Relaxed point defects in CaScBiSe4 (P2/m)

Each is one defect in a periodic cell, named by the atoms that it adds and removes. Nearby atoms may have rearranged, and its site needn't be the most stable one. Unless it was free, the lattice is the bulk crystal's, which may come from another functional.

One Se vacancy (Bi8Ca8Sc8Se31, charge +2), relaxed in r2SCAN+rVV10:
55
Lattice="-4.642 8.1049 -6.6641 -4.642 -8.1049 -6.6641 -13.7566 0 0.0004" pbc="T T T"
Se -18.488 -0.002 -11.739
Se -21.753 -2.006 -11.599
Se -14.84 -2.043 -11.573
Se -11.727 -0.003 -11.643
Se -21.751 2.005 -11.599
Se -14.84 2.041 -11.573
Sc -20.476 -0.002 -10.244
Sc -13.879 -4.065 -9.954
Bi -17.249 -2.051 -9.988
Bi -10.457 -2.059 -10.026
Sc -13.855 -0.001 -9.98
Bi -17.248 2.047 -9.987
Bi -10.453 2.053 -10.02
Sc -13.877 4.062 -9.954
Se -9.121 -4.043 -8.366
Se -12.842 -2.031 -8.373
Se -6.019 -1.959 -8.436
Se -15.983 -0.001 -8.355
Se -12.841 2.023 -8.372
Se -6.02 1.95 -8.437
Se -9.119 4.042 -8.365
Se -15.982 -4.054 -8.347
Se -15.979 4.052 -8.344
Ca -11.529 -4.066 -6.651
Ca -18.379 -4.038 -6.696
Ca -18.4 -0.003 -6.673
Ca -18.38 4.033 -6.696
Ca -11.713 -0.003 -6.553
Ca -11.531 4.06 -6.648
Se -13.94 -4.066 -4.965
Se -10.191 -2.02 -4.96
Se -7.05 -0.008 -4.978
Se -10.192 2.016 -4.961
Se -13.942 4.057 -4.965
Se -6.994 -4.19 -4.92
Se -17.092 -2.034 -4.936
Se -13.984 -0.005 -4.943
Se -17.092 2.031 -4.937
Se -6.997 4.18 -4.924
Sc -16.076 -4.061 -3.345
Bi -12.653 -2.039 -3.321
Bi -5.732 -2.001 -3.307
Sc -9.203 -0.002 -3.321
Sc -2.325 -0.003 -3.334
Bi -12.653 2.033 -3.321
Bi -5.732 1.997 -3.31
Sc -16.078 4.058 -3.345
Se -8.183 -2.03 -1.731
Se -1.317 -2.044 -1.731
Se -11.35 0.001 -1.704
Se -4.455 0.001 -1.694
Se -8.184 2.024 -1.734
Se -1.317 2.038 -1.732
Ca -6.808 -0.002 -0.025
Ca -0.022 -0.002 -0.017

One Ca vacancy (Bi8Ca7Sc8Se32, charge -2), relaxed in r2SCAN+rVV10:
55
Lattice="-4.642 8.1049 -6.6641 -4.642 -8.1049 -6.6641 -13.7566 0 0.0004" pbc="T T T"
Se -21.707 -2.033 -11.569
Se -14.868 -2.035 -11.598
Se -18.566 -0.002 -11.637
Se -11.75 -0.004 -11.618
Se -21.706 2.037 -11.57
Se -14.867 2.038 -11.597
Bi -10.384 -1.981 -10.074
Bi -10.386 1.979 -10.077
Bi -17.301 -2.036 -9.987
Sc -13.819 -0.001 -9.993
Sc -7.002 0.004 -10.05
Bi -17.301 2.036 -9.987
Se -15.98 -4.055 -8.358
Se -9.128 -4.042 -8.369
Se -12.829 -2.031 -8.394
Se -5.939 -2.035 -8.376
Se -16.001 0.002 -8.355
Se -9.111 0.003 -8.367
Se -12.828 2.03 -8.395
Se -5.94 2.032 -8.377
Se -9.129 4.046 -8.37
Se -15.98 4.06 -8.358
Ca -18.4 -4.164 -6.668
Ca -11.52 -4.045 -6.669
Ca -18.399 0 -6.67
Ca -11.52 0.001 -6.667
Ca -11.519 4.045 -6.67
Ca -18.398 4.166 -6.667
Se -7.063 -4.06 -4.981
Se -13.911 -4.046 -4.967
Se -17.101 -2.03 -4.963
Se -13.932 -0.001 -4.973
Se -7.04 -0.001 -4.982
Se -17.101 2.033 -4.962
Se -13.912 4.044 -4.968
Se -7.062 4.056 -4.981
Se -10.212 -2.032 -4.943
Se -10.211 2.035 -4.943
Bi -5.739 -2.04 -3.353
Bi -5.739 2.04 -3.352
Sc -16.08 -4.052 -3.339
Sc -9.2 -4.052 -3.334
Bi -12.655 -1.974 -3.265
Sc -16.039 0 -3.284
Sc -9.225 0.001 -3.346
Bi -12.654 1.976 -3.265
Sc -16.078 4.054 -3.338
Sc -9.198 4.053 -3.335
Se -1.333 -2.04 -1.771
Se -1.332 2.037 -1.77
Se -8.173 -2.034 -1.74
Se -11.289 0.003 -1.714
Se -4.475 0.003 -1.702
Se -8.172 2.032 -1.74
Ca -6.878 0 -0.003

One Sc vacancy (Bi8Ca8Sc7Se32, charge -3), relaxed in r2SCAN+rVV10:
55
Lattice="-4.642 8.1049 -6.6641 -4.642 -8.1049 -6.6641 -13.7566 0 0.0004" pbc="T T T"
Ca -22.934 0 -13.223
Se -18.483 0.001 -11.771
Se -14.833 -2.03 -11.604
Se -11.652 -0.003 -11.6
Se -14.833 2.033 -11.602
Bi -17.412 -1.952 -10.07
Bi -17.41 1.954 -10.069
Sc -20.714 -3.983 -9.998
Sc -13.841 -4.04 -10.001
Sc -13.838 -0.001 -9.997
Sc -20.715 3.981 -9.996
Sc -13.839 4.041 -9.996
Bi -10.269 -1.949 -9.925
Bi -10.27 1.948 -9.924
Se -15.984 -4.043 -8.395
Se -5.922 -2.131 -8.378
Se -12.847 -2.035 -8.393
Se -16.027 0.002 -8.399
Se -12.848 2.032 -8.39
Se -5.924 2.129 -8.377
Se -15.985 4.052 -8.395
Se -9.097 -4.082 -8.331
Se -9.097 4.085 -8.332
Se -9.194 -0.001 -8.223
Ca -4.744 0 -6.771
Ca -18.397 -4.053 -6.666
Ca -11.518 -4.053 -6.666
Ca -11.587 0 -6.666
Ca -18.397 4.053 -6.667
Ca -11.517 4.052 -6.665
Se -17.115 -5.972 -4.952
Se -13.941 -4.023 -5.004
Se -13.95 0 -4.959
Se -7.07 -0.002 -4.967
Se -13.939 4.019 -5.003
Se -17.114 5.974 -4.952
Se -7.052 -4.061 -4.935
Se -17.101 -1.987 -4.947
Se -10.221 -2.021 -4.93
Se -17.103 1.991 -4.945
Se -10.222 2.026 -4.929
Se -7.049 4.053 -4.934
Bi -5.75 -2.046 -3.366
Bi -5.749 2.045 -3.361
Bi -12.648 -2.051 -3.305
Sc -16.077 0 -3.335
Sc -9.196 0 -3.333
Bi -12.647 2.051 -3.301
Se -8.173 -2.028 -1.737
Se -1.293 -1.987 -1.722
Se -11.326 0.002 -1.703
Se -4.443 -0.001 -1.706
Se -8.175 2.023 -1.737
Se -1.295 1.985 -1.72
Ca -6.808 0.001 -0.004

One interstitial Se atom (Bi8Ca8Sc8Se33, charge -2), loosely relaxed in r2SCAN+rVV10:
57
Lattice="-4.642 8.1049 -6.6641 -4.642 -8.1049 -6.6641 -13.7566 0 0.0004" pbc="T T T"
Se -11.663 0.103 -11.809
Se -14.943 2.065 -11.611
Se -18.517 -0.024 -11.513
Se -21.715 1.985 -11.529
Bi -10.325 -2.023 -10.316
Sc -13.799 0.002 -10.163
Bi -10.413 2.005 -10.011
Sc -6.938 -4.01 -9.916
Bi -17.186 -2.025 -9.924
Sc -6.938 -0.032 -9.919
Bi -17.196 1.901 -9.754
Sc -6.939 3.954 -9.835
Se -12.633 -2.023 -8.904
Se -12.857 2.02 -8.47
Se -9.185 -3.948 -8.435
Se -9.18 -0.098 -8.437
Se -15.963 4.117 -8.401
Se -15.769 -3.926 -8.27
Se -5.872 -2.025 -8.302
Se -15.77 -0.115 -8.263
Se -9.16 3.991 -8.294
Se -5.945 -5.978 -8.214
Se -5.94 1.918 -8.203
Ca -11.611 -8.058 -6.678
Ca -11.752 -3.962 -6.683
Ca -11.762 -0.083 -6.682
Ca -11.618 4.01 -6.674
Ca -18.275 4.063 -6.689
Ca -18.261 -4.016 -6.571
Ca -18.257 -0.038 -6.568
Se -13.764 -2.033 -6.282
Se -7.02 3.951 -5.145
Se -10.268 6.083 -5.058
Se -7.005 -4.017 -4.952
Se -10.166 -2.024 -4.972
Se -7.005 -0.037 -4.952
Se -16.838 6.076 -5.004
Se -10.301 1.994 -4.95
Se -17.073 2.07 -4.865
Se -17.005 -2.028 -4.789
Se -13.888 4.081 -4.844
Se -14.004 -4.534 -4.68
Se -13.988 0.483 -4.7
Bi -12.822 -2.033 -3.669
Sc -9.155 4.056 -3.496
Sc -9.233 -4.02 -3.375
Sc -9.233 -0.027 -3.378
Bi -5.729 -2.021 -3.27
Bi -5.767 2.049 -3.344
Sc -2.291 0.103 -3.185
Bi -12.554 2.151 -3.094
Se -8.216 2.036 -1.807
Se -8.201 -2.024 -1.733
Se -1.285 -2.022 -1.688
Se -11.334 -0.067 -1.75
Se -4.51 0.066 -1.634
Ca -13.637 -0.008 -0.026

One interstitial Sc atom (Bi8Ca8Sc9Se32, charge +3), relaxed in r2SCAN+rVV10:
57
Lattice="-4.642 8.1049 -6.6641 -4.642 -8.1049 -6.6641 -13.7566 0 0.0004" pbc="T T T"
Se -18.554 0.006 -11.654
Se -21.747 -2.027 -11.616
Se -14.848 -2.028 -11.555
Se -11.693 -0.033 -11.607
Se -21.736 2.033 -11.626
Se -14.842 2.002 -11.563
Bi -17.363 -2.024 -10.077
Bi -10.271 -2.033 -10.015
Sc -20.722 0.019 -10.017
Sc -13.789 0.016 -10.026
Bi -17.279 2.019 -9.998
Bi -10.402 2.03 -10
Sc -13.829 4.029 -9.98
Sc -7.018 4.029 -9.977
Se -9.051 -4.073 -8.365
Se -5.979 -2.034 -8.429
Se -9.054 0.021 -8.372
Se -12.824 2.009 -8.374
Se -5.961 2.05 -8.435
Se -9.104 4.082 -8.389
Se -15.998 -4.011 -8.285
Se -12.815 -2.026 -8.322
Se -15.998 -0.041 -8.282
Se -16.006 4.043 -8.35
Ca -11.385 -4.085 -6.669
Ca -4.775 -4.089 -6.668
Sc -14.959 -2.036 -6.669
Ca -11.385 0.031 -6.666
Ca -4.775 0.027 -6.67
Ca -11.473 4.056 -6.666
Ca -4.689 4.052 -6.671
Ca -11.472 8.102 -6.662
Se -13.916 -4.016 -5.053
Se -13.92 -0.046 -5.051
Se -7.109 -4.077 -4.97
Se -17.101 -2.028 -5.014
Se -7.108 0.019 -4.965
Se -17.093 2.007 -4.961
Se -13.912 4.038 -4.985
Se -10.183 -2.029 -4.906
Se -10.201 2.057 -4.901
Se -7.057 4.078 -4.948
Sc -16.089 4.027 -3.355
Sc -9.144 4.034 -3.359
Bi -12.556 -2.027 -3.256
Bi -5.889 -2.031 -3.321
Sc -9.195 0.023 -3.32
Sc -2.371 0.012 -3.312
Bi -12.639 2.016 -3.339
Bi -5.758 2.029 -3.335
Se -1.315 -2.034 -1.781
Se -1.319 1.997 -1.774
Se -8.172 -2.023 -1.72
Se -11.364 0.008 -1.684
Se -4.466 -0.029 -1.728
Se -8.182 2.037 -1.712
Ca -0.046 -0.008 -0.012

One interstitial Bi atom (Bi9Ca8Sc8Se32, charge +5), loosely relaxed in r2SCAN+rVV10:
57
Lattice="-4.642 8.1049 -6.6641 -4.642 -8.1049 -6.6641 -13.7566 0 0.0004" pbc="T T T"
Se -11.676 -0.287 -11.636
Se -18.67 0.076 -11.617
Se -14.835 1.979 -11.621
Se -21.641 2.132 -11.551
Se -21.723 -2.013 -11.528
Bi -17.3 -2.023 -10.079
Bi -10.395 -2.289 -10
Sc -13.964 -0.115 -10.015
Bi -17.201 1.991 -9.956
Sc -20.642 -0.015 -9.94
Bi -10.618 1.347 -9.835
Sc -20.393 4.051 -9.833
Se -15.937 -4.072 -8.516
Se -12.839 -2.114 -8.483
Se -5.923 -1.993 -8.391
Se -12.887 1.951 -8.445
Se -15.813 4.056 -8.406
Se -9.203 -0.277 -8.29
Se -15.955 -0.089 -8.347
Se -5.863 1.974 -8.317
Se -8.981 -4.045 -8.124
Se -8.797 4.068 -7.958
Ca -18.237 -4.05 -6.957
Ca -11.567 4.048 -6.715
Ca -18.2 4.055 -6.679
Ca -18.282 -8.073 -6.643
Ca -11.697 -8.032 -6.616
Ca -11.565 -4.063 -6.65
Ca -11.701 -0.092 -6.624
Ca -18.277 -0.025 -6.641
Se -7.257 -4.043 -5.529
Se -7.11 4.062 -5.245
Se -10.261 1.994 -5.052
Se -10.196 -1.977 -4.963
Se -14.037 -0.085 -4.968
Se -7.025 0.278 -4.972
Se -13.975 4.053 -5.031
Se -10.263 6.099 -5.042
Se -13.85 -4.054 -4.901
Se -16.997 -2.113 -4.886
Se -17.076 2.028 -4.872
Bi -5.081 -4.052 -3.833
Sc -9.221 -4.053 -3.507
Sc -9.247 4.039 -3.485
Bi -12.662 2.016 -3.431
Bi -12.561 -1.998 -3.295
Sc -16.004 0.015 -3.282
Sc -9.315 0.106 -3.349
Bi -5.754 2.285 -3.342
Sc -16.007 4.05 -3.338
Bi -5.967 -1.349 -3.163
Se -8.24 -1.967 -1.783
Se -8.195 2.086 -1.813
Se -1.218 -1.98 -1.658
Se -11.321 0.092 -1.691
Se -1.277 1.993 -1.735
Se -4.556 0.282 -1.626

One interstitial Bi atom (Bi9Ca8Sc8Se32, charge +3), loosely relaxed in r2SCAN+rVV10:
57
Lattice="-4.642 8.1049 -6.6641 -4.642 -8.1049 -6.6641 -13.7566 0 0.0004" pbc="T T T"
Se -18.638 -0.021 -11.661
Se -11.665 0.031 -11.708
Se -14.863 1.982 -11.678
Se -21.717 -2.047 -11.618
Se -21.726 2.015 -11.622
Bi -17.438 -2.051 -9.993
Bi -10.329 -2.047 -9.97
Sc -20.722 -0.004 -10.021
Sc -13.92 0.009 -9.993
Bi -17.278 2 -10.05
Bi -10.405 2.015 -10.048
Se -12.846 -2.049 -8.495
Se -12.846 1.987 -8.481
Se -16.005 -4.062 -8.414
Se -9.14 -4.084 -8.406
Se -5.988 -2.054 -8.397
Se -16.002 -0.033 -8.405
Se -9.129 -0.016 -8.398
Se -5.951 2.028 -8.435
Se -15.939 4.033 -8.443
Se -9.153 3.999 -8.388
Ca -18.368 -4.082 -6.707
Ca -11.557 -4.079 -6.735
Ca -18.373 -0.016 -6.712
Ca -11.554 -0.021 -6.737
Ca -18.262 4.011 -6.732
Ca -11.686 3.996 -6.712
Bi -8.09 6.099 -6.737
Se -7.052 -0.021 -5.066
Se -7.03 3.984 -5.055
Se -13.928 -4.071 -5.03
Se -7.044 -4.085 -5.05
Se -10.19 -2.052 -5.041
Se -17.085 -2.046 -4.953
Se -13.925 -0.03 -5.04
Se -17.088 1.996 -4.971
Se -10.219 2.025 -5.015
Se -13.996 4.027 -4.995
Se -10.331 6.065 -4.986
Bi -12.501 -2.044 -3.454
Bi -5.855 -2.047 -3.494
Sc -16.006 0.016 -3.459
Sc -16.012 -4.107 -3.45
Sc -9.211 -4.095 -3.414
Sc -9.203 -0.007 -3.421
Bi -12.639 2.004 -3.39
Bi -5.789 2.013 -3.423
Sc -16.088 4.007 -3.361
Sc -9.276 4.002 -3.339
Se -8.215 -2.053 -1.823
Se -14.959 -2.04 -1.812
Se -11.292 -0.022 -1.781
Se -8.208 2.023 -1.828
Se -1.309 1.979 -1.769
Se -4.51 0.029 -1.731
Ca -13.609 0.006 -0.065
Ca -7.053 0.014 -0.056

One interstitial Bi atom (Bi9Ca8Sc8Se32, charge +4, atomic moments summing to 0.7 μB), loosely relaxed in r2SCAN+rVV10:
57
Lattice="-4.642 8.1049 -6.6641 -4.642 -8.1049 -6.6641 -13.7566 0 0.0004" pbc="T T T"
Se -11.732 -0.185 -11.677
Se -21.711 -2.008 -11.562
Se -18.63 0.057 -11.613
Se -14.854 1.994 -11.609
Se -21.593 2.072 -11.594
Bi -17.291 -2.024 -10.067
Bi -10.398 -2.239 -10.023
Sc -13.958 -0.102 -10.012
Sc -20.648 -0.014 -9.966
Bi -17.204 1.996 -9.952
Bi -10.618 1.365 -9.843
Sc -20.401 4.055 -9.839
Se -15.933 -4.064 -8.478
Se -12.832 -2.086 -8.465
Se -5.947 -2.009 -8.401
Se -12.875 1.949 -8.427
Se -15.848 4.055 -8.381
Se -9.065 -4.051 -8.285
Se -9.159 -0.197 -8.274
Se -15.962 -0.072 -8.339
Se -5.882 1.984 -8.322
Se -8.855 4.08 -8.015
Ca -18.265 -4.049 -6.967
Ca -18.308 -8.073 -6.651
Ca -11.547 -4.059 -6.666
Ca -11.544 4.049 -6.706
Ca -18.233 4.051 -6.664
Ca -11.651 -8.042 -6.615
Ca -11.658 -0.079 -6.614
Ca -18.31 -0.027 -6.649
Se -7.306 -4.012 -5.389
Se -7.062 4.051 -5.134
Se -14.001 -0.061 -4.957
Se -7.081 0.175 -5.016
Se -10.245 2.014 -5.021
Se -13.953 4.052 -5.027
Se -10.249 6.084 -5.015
Se -13.849 -4.05 -4.909
Se -16.971 -2.065 -4.918
Se -10.213 -1.988 -4.949
Se -17.063 2.015 -4.902
Bi -5.038 -4.077 -3.882
Sc -9.212 -4.047 -3.475
Bi -12.651 2.023 -3.413
Bi -5.754 2.217 -3.359
Sc -9.216 4.041 -3.429
Sc -16.04 4.052 -3.37
Bi -12.562 -1.993 -3.292
Sc -16.021 0.012 -3.299
Sc -9.303 0.093 -3.345
Bi -5.96 -1.384 -3.183
Se -8.234 -1.964 -1.761
Se -8.189 2.066 -1.793
Se -1.229 -1.99 -1.66
Se -11.327 0.08 -1.683
Se -1.304 2.006 -1.74
Se -4.509 0.194 -1.607

Se in place of one Ca atom (Bi8Ca7Sc8Se33, charge +2), loosely relaxed in r2SCAN+rVV10:
56
Lattice="-4.642 8.1049 -6.6641 -4.642 -8.1049 -6.6641 -13.7566 0 0.0004" pbc="T T T"
Se -9.41 -0.085 -12.872
Se -11.482 0.02 -11.957
Se -14.801 -1.98 -11.57
Se -18.545 0.007 -11.64
Se -14.785 1.967 -11.572
Bi -17.31 -2.054 -10.008
Bi -10.354 -2.088 -9.99
Sc -20.647 0.036 -10.005
Bi -17.293 2.054 -10
Bi -10.311 2.086 -10.027
Sc -14.045 -0.002 -9.813
Se -12.735 1.998 -8.459
Se -15.97 -4.046 -8.371
Se -9.132 -3.977 -8.391
Se -12.745 -2.007 -8.445
Se -5.975 -2.035 -8.435
Se -9.094 0.01 -8.426
Se -5.949 2.036 -8.415
Se -9.127 3.975 -8.387
Se -15.968 4.051 -8.365
Se -16.029 0.002 -8.28
Ca -18.393 -4.071 -6.704
Ca -11.466 0 -6.655
Ca -18.401 4.069 -6.711
Ca -11.539 -4.069 -6.631
Ca -4.713 -0.005 -6.646
Ca -11.554 4.058 -6.631
Se -17.039 6.214 -5.109
Se -16.989 -6.084 -5.026
Se -13.979 -4.054 -4.966
Se -7.043 -4.047 -4.984
Se -17.113 -2.021 -4.955
Se -13.91 -0.011 -4.979
Se -7.081 -0.007 -4.967
Se -7.044 4.042 -4.993
Se -14.012 4.08 -4.965
Se -10.224 -2.039 -4.911
Se -17.114 2.034 -4.948
Se -10.216 2.033 -4.919
Bi -5.788 -2 -3.355
Sc -16.068 -0.008 -3.369
Bi -5.795 1.997 -3.357
Sc -16.055 -3.983 -3.326
Sc -9.192 -4.043 -3.331
Bi -12.646 -1.982 -3.274
Sc -9.229 -0.002 -3.299
Bi -12.64 1.981 -3.282
Sc -16.036 3.926 -3.276
Sc -9.197 4.033 -3.338
Se -1.368 -2.055 -1.768
Se -8.191 -2.038 -1.715
Se -11.353 0 -1.695
Se -4.457 0.002 -1.706
Se -8.194 2.03 -1.715
Se -1.341 2.018 -1.748
Ca -6.854 -0.005 -0.009

Se in place of one Ca atom (Bi8Ca7Sc8Se33, charge -2), relaxed in r2SCAN+rVV10:
56
Lattice="-4.642 8.1049 -6.6641 -4.642 -8.1049 -6.6641 -13.7566 0 0.0004" pbc="T T T"
Se -8.89 1.025 -12.222
Se -18.526 -0.09 -11.677
Se -14.896 -2.08 -11.598
Se -11.917 -0.109 -11.614
Se -14.888 2.001 -11.574
Sc -20.866 0.118 -10.35
Bi -10.382 -2.042 -10.089
Bi -10.58 1.877 -10.123
Bi -17.37 -2.092 -10.012
Bi -17.325 2.003 -9.973
Sc -13.868 4.025 -9.993
Sc -13.917 -0.077 -9.94
Se -9.108 0.001 -8.455
Se -9.145 3.967 -8.466
Se -16.002 -4.054 -8.404
Se -9.152 -4.07 -8.371
Se -12.829 -2.073 -8.385
Se -5.98 -2.089 -8.415
Se -12.904 1.996 -8.351
Se -5.998 2.017 -8.425
Se -16.068 -0.044 -8.341
Se -16.006 4.018 -8.348
Ca -4.637 -4.241 -6.655
Ca -11.509 -4.076 -6.663
Ca -11.49 -0.035 -6.687
Ca -4.735 -0.043 -6.72
Ca -11.511 4.012 -6.689
Ca -4.689 4.086 -6.684
Ca -11.497 8.072 -6.677
Se -16.064 -5.639 -5.298
Se -7.115 -4.075 -5.006
Se -17.128 -2.019 -4.971
Se -13.912 -0.043 -4.974
Se -7.073 -0.025 -4.99
Se -17.138 1.978 -4.996
Se -10.22 2.004 -4.951
Se -13.922 3.987 -5
Se -7.089 4.009 -4.991
Se -13.838 -3.945 -4.903
Se -10.23 -2.045 -4.916
Se -17.065 5.907 -4.933
Bi -5.765 -2.061 -3.379
Bi -5.749 2.008 -3.364
Sc -16.067 -0.001 -3.337
Sc -9.216 -0.015 -3.341
Bi -12.678 1.967 -3.294
Sc -9.217 4.02 -3.335
Sc -2.33 4.018 -3.335
Sc -2.301 -3.912 -3.236
Bi -12.615 -1.923 -3.169
Se -1.374 2.004 -1.827
Se -8.181 -2.066 -1.739
Se -1.312 -1.962 -1.7
Se -11.255 0.024 -1.691
Se -4.488 -0.037 -1.72
Se -8.177 2.009 -1.726

Se in place of one Ca atom (Bi8Ca7Sc8Se33, charge -4), relaxed in r2SCAN+rVV10:
56
Lattice="-4.642 8.1049 -6.6641 -4.642 -8.1049 -6.6641 -13.7566 0 0.0004" pbc="T T T"
Ca -16.126 0 -13.326
Se -9.206 -0.004 -12.322
Se -18.559 0.001 -11.708
Se -14.968 -2.073 -11.566
Se -12.282 0.001 -11.645
Se -14.966 2.072 -11.56
Sc -21.006 0.002 -10.557
Bi -10.339 -1.817 -10.481
Bi -10.346 1.819 -10.477
Sc -13.815 -4.007 -10.018
Bi -17.404 -2.081 -9.992
Bi -17.404 2.076 -9.995
Sc -13.816 4.008 -10.011
Sc -6.932 -4.213 -9.809
Sc -13.989 -0.004 -9.818
Sc -6.928 4.205 -9.809
Se -9.086 0 -8.544
Se -15.961 -4.019 -8.375
Se -9.192 -4.019 -8.394
Se -12.77 -2.033 -8.441
Se -12.767 2.027 -8.441
Se -15.961 4.022 -8.375
Se -9.191 4.016 -8.395
Se -5.973 -2.099 -8.344
Se -16.152 0.001 -8.302
Se -5.974 2.094 -8.342
Ca -11.431 -0.001 -6.762
Ca -18.366 -4.093 -6.678
Ca -11.523 -4.011 -6.678
Ca -4.76 -0.002 -6.677
Ca -11.519 4.01 -6.682
Ca -18.362 4.097 -6.677
Se -7.085 -4.03 -5.058
Se -7.084 4.027 -5.062
Se -13.854 -0.004 -4.975
Se -7.063 -0.006 -4.968
Se -16.776 -5.597 -4.885
Se -13.848 -3.916 -4.913
Se -10.196 -2.018 -4.938
Se -17.084 -1.949 -4.932
Se -17.086 1.952 -4.933
Se -10.194 2.018 -4.943
Se -13.849 3.912 -4.916
Se -16.766 5.597 -4.885
Bi -5.726 -2.081 -3.345
Sc -16.026 -0.002 -3.299
Sc -9.187 0.002 -3.349
Bi -5.728 2.084 -3.347
Bi -12.587 -1.944 -3.23
Bi -12.588 1.946 -3.239
Se -8.155 -2.056 -1.74
Se -1.257 -1.928 -1.689
Se -11.179 0.003 -1.674
Se -4.49 0.003 -1.726
Se -1.252 1.924 -1.69
Se -8.156 2.051 -1.741

Se in place of one Ca atom (Bi8Ca7Sc8Se33, charge +1, atomic moments summing to 0.7 μB), relaxed in r2SCAN+rVV10:
56
Lattice="-4.642 8.1049 -6.6641 -4.642 -8.1049 -6.6641 -13.7566 0 0.0004" pbc="T T T"
Se -9.465 -0.307 -12.908
Se -11.518 -0.029 -11.898
Se -21.684 -1.867 -11.727
Se -14.816 -1.986 -11.571
Se -18.554 0.024 -11.637
Se -14.783 1.966 -11.575
Bi -17.324 -2.047 -10.008
Sc -20.665 0.104 -9.996
Bi -17.285 2.069 -10.004
Bi -10.295 2.086 -10.033
Sc -13.827 4.056 -9.99
Bi -10.359 -2.084 -9.945
Sc -14.029 -0.003 -9.82
Se -15.974 -4.036 -8.371
Se -9.114 -4.007 -8.377
Se -12.756 -2.012 -8.421
Se -5.98 -2.039 -8.44
Se -9.083 0.017 -8.395
Se -12.771 1.996 -8.442
Se -5.929 2.062 -8.392
Se -9.135 4.018 -8.375
Se -15.97 4.067 -8.362
Se -16.023 -0.007 -8.289
Ca -18.39 -4.105 -6.687
Ca -11.471 0.015 -6.654
Ca -4.712 -0.001 -6.658
Ca -18.412 4.132 -6.714
Ca -11.505 -4.072 -6.635
Ca -11.552 4.053 -6.642
Se -7.051 -4.056 -4.987
Se -13.904 -4.043 -4.984
Se -17.123 -2.015 -4.993
Se -13.909 0.004 -4.99
Se -7.08 0.005 -4.976
Se -17.116 2.047 -4.966
Se -14.009 4.082 -4.962
Se -7.043 4.069 -4.983
Se -16.987 -5.993 -4.927
Se -10.208 -2.031 -4.921
Se -10.213 2.041 -4.921
Sc -16.069 -4.025 -3.384
Bi -5.779 -2.013 -3.361
Sc -16.076 -0.031 -3.388
Bi -5.787 1.998 -3.371
Bi -12.644 -1.98 -3.304
Sc -9.229 0.005 -3.303
Bi -12.634 1.975 -3.269
Sc -16.023 3.893 -3.261
Sc -9.198 4.04 -3.341
Se -1.398 -2.072 -1.86
Se -8.185 -2.035 -1.72
Se -11.338 0.013 -1.69
Se -4.468 0.002 -1.723
Se -8.184 2.038 -1.722
Se -1.337 1.988 -1.74
Ca -6.859 -0.005 -0.009

Se in place of one Ca atom (Bi8Ca7Sc8Se33, charge -3, atomic moments summing to 0.7 μB), loosely relaxed in r2SCAN+rVV10:
56
Lattice="-4.642 8.1049 -6.6641 -4.642 -8.1049 -6.6641 -13.7566 0 0.0004" pbc="T T T"
Se -8.889 -0.096 -12.272
Se -18.567 0 -11.723
Se -14.933 -2.052 -11.601
Se -12.096 0.019 -11.645
Se -14.932 2.058 -11.596
Sc -20.906 -0.011 -10.38
Bi -10.366 -1.869 -10.312
Bi -10.371 1.913 -10.267
Bi -17.373 -2.057 -10.012
Bi -17.378 2.055 -10.02
Sc -13.951 0.006 -9.918
Sc -6.949 4.182 -9.859
Sc -6.946 -4.197 -9.836
Se -12.745 -2.027 -8.479
Se -9.119 -0.002 -8.459
Se -12.763 2.027 -8.462
Se -15.958 -4.001 -8.374
Se -9.202 -3.995 -8.399
Se -5.988 -2.037 -8.4
Se -5.988 2.041 -8.404
Se -15.969 4.01 -8.388
Se -9.199 4.001 -8.394
Se -16.093 0.006 -8.334
Ca -18.4 -4.043 -6.698
Ca -11.548 -4.025 -6.678
Ca -11.482 0 -6.721
Ca -4.714 0.006 -6.689
Ca -11.552 4.026 -6.672
Ca -18.398 4.06 -6.705
Se -7.077 -4.035 -5.03
Se -13.88 0.006 -4.955
Se -7.047 -0.004 -4.989
Se -7.076 4.038 -5.039
Se -16.795 5.604 -4.957
Se -16.89 -5.64 -4.922
Se -13.894 -3.95 -4.933
Se -10.217 -2.023 -4.948
Se -17.094 -1.946 -4.932
Se -17.094 1.956 -4.927
Se -10.217 2.025 -4.946
Se -13.876 3.931 -4.908
Sc -9.196 -4.065 -3.367
Bi -5.742 -2.052 -3.354
Sc -9.189 0 -3.365
Bi -5.744 2.064 -3.354
Sc -9.192 4.072 -3.372
Sc -16.04 0.002 -3.28
Bi -12.617 -1.957 -3.233
Bi -12.608 1.955 -3.217
Se -8.174 -2.052 -1.751
Se -8.179 2.047 -1.754
Se -1.286 -1.958 -1.687
Se -11.186 -0.01 -1.71
Se -4.491 0.005 -1.709
Se -1.275 1.948 -1.664
Ca -6.868 0.002 -0.022
